Relaxed surfaces of MgIn2Te4 (I-4)

Miller indices refer to the conventional cell with roughly a = 6.3 Å, c = 12.4 Å. A slab's termination, or an adsorbate's site, needn't be the most stable one. Unless it was free, the lattice is the bulk crystal's, which may come from another functional.

A (111) slab (10 In, 5 Mg and 20 Te atoms), relaxed in r2SCAN+rVV10 with the first 14 atoms held:
35
Lattice="8.8816 0 0 -4.4408 13.2521 0 0 0 24.5139" pbc="T T F"
Te -0.203 0.855 10.589
Te 4.644 0.854 10.592
In 2.22 2.197 11.068
Te -2.219 10.233 11.354
Te 2.219 10.097 11.737
Mg 0 11.764 12.114
In 4.441 11.764 12.114
Te 0.203 6.736 12.684
Te 4.238 6.737 12.681
In -2.22 8.079 13.16
Te 6.663 2.863 13.446
Te 2.219 2.727 13.829
Mg 0 4.394 14.206
In 4.441 4.394 14.206
Te -2.251 12.18 6.686
Te 2.166 11.52 7.335
Te 4.685 8.144 8.342
Mg 4.552 12.504 8.343
In -0.201 12.58 8.306
Te -0.336 8.162 8.493
In 2.213 9.03 8.792
Te 2.152 4.344 9.29
Mg 4.46 5.903 9.851
In -0.175 5.847 9.978
Te 6.568 4.144 10.111
Mg 3.475 9.22 14.256
Te -0.375 12.606 14.834
In 6.653 0.502 14.911
Te 4.369 11.998 14.927
In -0.278 9.964 15.662
Te -2.605 8.552 15.875
In 1.872 6.052 16.733
Te 2.057 8.906 16.659
Te 4.474 5.275 16.845
Te -0.408 4.741 16.903

A (321) slab (12 In, 6 Mg and 24 Te atoms), relaxed in r2SCAN+rVV10 with the first 16 atoms held:
42
Lattice="7.6613 0 0 2.4522 18.6304 0 0 0 24.457" pbc="T T F"
Te 2.417 4.269 10.387
Te 6.527 15.381 10.62
Mg 2.513 7.029 10.855
Te 7.506 7.878 10.854
In 6.283 18.101 11.286
Te 1.265 0.587 11.558
In 7.6 10.543 11.717
Te 4.93 11.298 12.112
Te 6.587 3.779 12.345
Mg 5.026 14.058 12.58
Te 2.358 14.907 12.579
In 6.344 6.499 13.011
Te 3.778 7.616 13.283
In 2.452 17.572 13.442
Te 7.443 18.327 13.837
Te 1.439 10.808 14.07
Te 1.364 1.11 7.024
Te 5.422 12.574 7.658
Te 6.344 5.084 8.032
Te 2.098 15.919 7.957
In 0.837 3.433 8.204
Mg 7.864 13.851 8.597
Te 3.859 8.123 8.698
In 4.248 14.672 8.998
Te 5.011 0.803 9.148
Mg 2.463 18.575 9.088
In 4.12 10.662 9.47
In 5.072 3.537 9.925
Te 9.228 11.926 9.88
Mg 5.209 2.471 14.414
Te 2.471 3.118 14.399
In 2.186 5.792 14.565
In 8.832 13.532 14.779
Te 6.222 14.563 15.062
Te 7.471 6.745 15.61
Mg 7.281 9.544 15.632
Te 3.781 17.702 15.89
In 0.652 1.672 16.058
In 4.668 12.621 16.341
Te 6.168 2.94 16.936
Te 5.116 10.099 17.074
Te 2.388 13.836 17.214

A (305) slab (14 In, 7 Mg and 28 Te atoms), relaxed in r2SCAN+rVV10 with the first 19 atoms held:
49
Lattice="6.2802 0 0 -3.1401 24.4393 0 0 0 25.2141" pbc="T T F"
Te 4.568 11.387 10.603
Mg 0 13.603 10.601
In 0 9.194 11.002
In 0 4.784 11.403
Te 4.565 7.002 11.399
Te 4.852 2.382 11.627
Te 1.715 22.805 11.983
Te 1.428 18.189 12.207
Mg 3.14 20.405 12.205
In 3.14 15.995 12.606
In 3.14 11.586 13.007
Te 1.425 13.803 13.003
Te 1.712 9.184 13.231
Te 1.715 5.167 13.587
Te 1.428 0.551 13.811
Mg 3.14 2.767 13.809
In 0 22.797 14.21
In 0 18.387 14.611
Te -1.715 20.605 14.607
Te 4.527 2.235 6.914
Te 1.625 17.751 7.322
Te 1.464 22.223 7.435
Mg 5.913 0.214 7.927
Te 1.509 13.224 8.336
In 2.786 19.94 8.334
Te 1.326 9.133 8.617
In 2.646 15.582 8.701
Te 1.405 4.595 8.983
In 3.231 2.476 9.284
Mg 2.724 7.011 9.351
In -0.064 22.469 9.833
Te 1.48 0.283 9.944
Te -1.345 19.961 10.049
Te -1.457 16.069 10.36
Te -1.448 15.959 14.819
Te -1.372 12.033 15.19
Te 4.698 7.324 15.262
Mg 0.009 9.619 15.394
In 5.822 0.588 15.788
In 0.041 5.038 15.828
Te 4.487 2.961 16.314
Mg 2.68 16.349 16.544
Te 1.48 22.773 16.576
In 2.789 12.151 16.931
Te 1.463 18.696 16.885
In 2.762 7.441 17.164
Te 1.487 9.807 17.828
Te 1.529 14.251 17.897
Te 1.5 5.279 18.18

A (103) slab (16 In, 8 Mg and 32 Te atoms), relaxed in r2SCAN+rVV10 with the first 22 atoms held:
56
Lattice="11.7294 0 0 3.3626 12.102 0 0 0 28.2172" pbc="T T F"
Mg 1.642 2.803 11.507
Mg 3.323 8.854 11.507
Te 4.301 3.543 11.975
Te 5.983 9.594 11.975
Te 8.11 2.488 12.774
Te 9.791 8.539 12.774
In 10.008 0.478 13.241
In 11.69 6.529 13.241
Te 0.788 1.561 13.867
Te 2.469 7.612 13.867
In 4.144 5.367 14.109
In 5.825 11.418 14.109
Te 5.056 0.372 14.349
Te 6.738 6.423 14.349
Mg 8.327 4.204 14.976
Mg 10.008 10.255 14.976
Te 10.987 4.945 15.444
Te 12.668 10.996 15.444
Te 3.066 3.889 16.244
Te 4.748 9.94 16.244
In 4.964 1.88 16.711
In 6.646 7.931 16.711
Te 4.886 3.637 7.454
In 1.741 3.733 7.683
Te 5.922 9.051 7.89
Te 9.304 2.384 8.24
Te 10.783 8.498 8.18
Mg 6.676 1.863 8.531
Mg 8.294 7.765 8.772
Te 3.775 7.607 8.97
Te 1.25 1.161 9.277
In 5.088 5.138 9.742
In 6.432 11.284 9.779
Te 5.682 0.039 10.367
In 9.293 3.811 10.527
In 10.842 9.926 10.501
Te 7.534 6.036 10.734
Te 11.842 5.052 10.865
Te 13.409 11.036 10.887
Te 7.467 3.005 17.411
Te 9.118 9.066 17.417
Te 13.313 7.568 17.526
In 9.098 0.696 17.598
In 10.591 6.713 17.584
Te 11.824 1.522 17.86
Mg 5.299 11.55 18.433
Mg 3.277 5.583 18.481
Te 4.444 0.366 18.999
Te 5.652 7.026 19.271
In 13.667 9.521 19.349
In 11.928 3.647 19.595
Te 9.82 5.349 19.869
Te 11.869 11.422 19.972
Te 4.577 9.364 20.359
In 5.309 2.809 20.57
Te 2.558 4.286 20.808

A (305) slab (14 In, 7 Mg and 28 Te atoms), relaxed in r2SCAN+rVV10 with the first 20 atoms held:
49
Lattice="6.2802 0 0 -3.1401 24.4393 0 0 0 26.8183" pbc="T T F"
In 0 4.784 11.403
Te 4.565 7.002 11.399
Te 4.852 2.382 11.627
Te 1.715 22.805 11.983
Te 1.428 18.189 12.207
Mg 3.14 20.405 12.205
In 3.14 15.995 12.606
In 3.14 11.586 13.007
Te 1.425 13.803 13.003
Te 1.712 9.184 13.231
Te 1.715 5.167 13.587
Te 1.428 0.551 13.811
Mg 3.14 2.767 13.809
In 0 22.797 14.21
In 0 18.387 14.611
Te -1.715 20.605 14.607
Te -1.428 15.985 14.836
Te -1.425 11.969 15.191
Te 4.568 7.353 15.416
Mg 0 9.569 15.414
Te 4.543 1.837 6.921
Te 2.239 21.625 8.029
Mg 2.847 24.41 8.133
Te 1.394 9.1 8.538
Te 1.424 4.515 8.968
In 3.281 2.411 9.262
Mg 2.717 6.949 9.363
Te -2.052 20.258 9.513
In 0.015 22.24 9.848
Te 1.669 0.158 9.994
Te -1.791 16.025 10.216
Te 4.546 11.414 10.589
In 0.054 9.239 10.892
Mg -0.433 13.843 10.972
In 5.823 0.635 15.791
In -0.005 5.101 15.822
Te 4.466 2.98 16.307
Te 1.478 22.811 16.583
Te 1.612 18.786 16.84
Te 1.514 14.123 16.889
Mg 3.084 16.455 17.015
In 2.662 7.443 17.363
In 3.168 11.901 17.455
Te 1.328 9.771 17.935
Te 1.462 5.16 18.182
In -1.015 19.503 18.27
In -0.456 14.351 18.796
Te -1.719 16.676 19.378
Te -1.523 12.009 19.713

A (121) slab (8 In, 4 Mg and 16 Te atoms), relaxed in r2SCAN+rVV10 with the first 11 atoms held:
28
Lattice="7.6613 0 0 0.0609 11.7292 0 0 0 26.1775" pbc="T T F"
Te 2.671 2.524 11.655
In 7.661 1.681 11.78
Te 1.309 6.934 12.029
In 6.405 5.871 12.465
Te 0.155 10.747 12.65
Mg 5.148 10.061 13.15
Te 6.161 3.28 13.527
Te 5.245 7.555 14.395
In 2.574 6.712 14.52
Te 3.822 0.235 14.769
In 1.317 10.902 15.205
Te 2.676 0.979 7.134
Te 0.076 8.984 7.995
Mg 0.469 11.659 8.125
Te 6.444 1.884 9.273
In 5.599 8.621 9.495
In 3.815 0.9 9.573
Te 5.331 5.818 9.838
Mg 2.846 5.082 10.777
Te 3.635 10.024 10.781
Te 2.55 4.043 15.346
Mg 7.551 3.513 16.022
Te 1.299 8.379 16.342
In 5.117 0.52 17.147
Te 0.168 0.874 17.205
In 4.194 3.941 17.588
Te 6.45 5.324 17.755
Te 3.618 1.676 19.088

A (114) slab (10 In, 5 Mg and 20 Te atoms), relaxed in r2SCAN+rVV10 with the first 14 atoms held:
35
Lattice="8.8816 0 0 4.4408 10.8562 0 0 0 26.172" pbc="T T F"
In 4.441 7.18 11.229
Mg 8.882 7.18 11.229
Te 4.238 9.974 11.339
Te 9.085 9.971 11.341
Te 2.222 2.737 12.277
Te 6.659 2.405 12.511
In 6.661 10.792 12.505
Mg 4.441 3.547 13.782
In 8.882 3.547 13.782
Te 4.644 6.338 13.895
Te 8.679 6.341 13.893
Te 11.104 9.961 14.831
In 11.102 7.159 15.059
Te 6.659 9.628 15.065
Te 6.999 0.042 7.299
Te 7.172 9.602 7.293
In 10.188 8.132 7.59
Te 8.474 2.357 8.238
In 4.448 0.313 8.748
Mg 5.036 10.557 8.74
Te 4.008 2.986 8.872
Te 6.675 6.322 9.738
Te 11.065 6.256 9.825
In 6.493 3.519 9.91
Te 4.111 2.645 16.44
Mg 4.416 10.708 16.417
Te 9.015 2.723 16.528
In 8.908 10.641 16.456
In 6.527 3.663 17.109
Te 11.094 5.933 17.629
Mg 8.85 7.492 18.293
In 4.319 7.568 18.377
Te 6.582 5.883 18.76
Te 9.003 10 19.085
Te 4.627 10.072 19.082
